Relaxed crystal structures

RaZn(CO3)2 (R-3), relaxed in r2SCAN:
{"group": "R-3", "cell": {"a": 5.069, "c": 17.098}, "sites": [["Ra", "3a", 0, 0, 0], ["Zn", "3b", 0, 0, 0.5], ["C", "6c", 0, 0, 0.2385], ["O", "18f", 0.1354, 0.2925, 0.2414]]}

BaZn(CO3)2 (R-3), relaxed in r2SCAN:
{"group": "R-3", "cell": {"a": 5.015, "c": 17.078}, "sites": [["Ba", "3a", 0, 0, 0], ["Zn", "3b", 0, 0, 0.5], ["C", "6c", 0, 0, 0.2378], ["O", "18f", 0.0442, 0.4673, 0.9069]]}

BaZn(CO3)2 (R3), relaxed in r2SCAN:
{"group": "R3", "cell": {"a": 5.007, "c": 17.047}, "sites": [["Ba", "3a", 0, 0, 0.009], ["Zn", "3a", 0, 0, 0.5033], ["C", "3a", 0, 0, 0.2363], ["C", "3a", 0, 0, 0.7603], ["O", "9b", 0.0613, 0.2821, 0.2381], ["O", "9b", 0.8762, 0.705, 0.7572]]}
